Relaxed crystal structures

Ca2Pd3O8 (C2/m), relaxed in r2SCAN:
{"group": "C2/m", "cell": {"a": 11.065, "b": 6.13, "c": 5.191, "beta": 109.93}, "sites": [["Ca", "4i", 0.2792, 0, 0.8424], ["Pd", "2a", 0, 0, 0], ["Pd", "4h", 0, 0.2538, 0.5], ["O", "4i", 0.0991, 0, 0.407], ["O", "4i", 0.3963, 0, 0.5548], ["O", "8j", 0.1079, 0.2233, 0.8959]]}
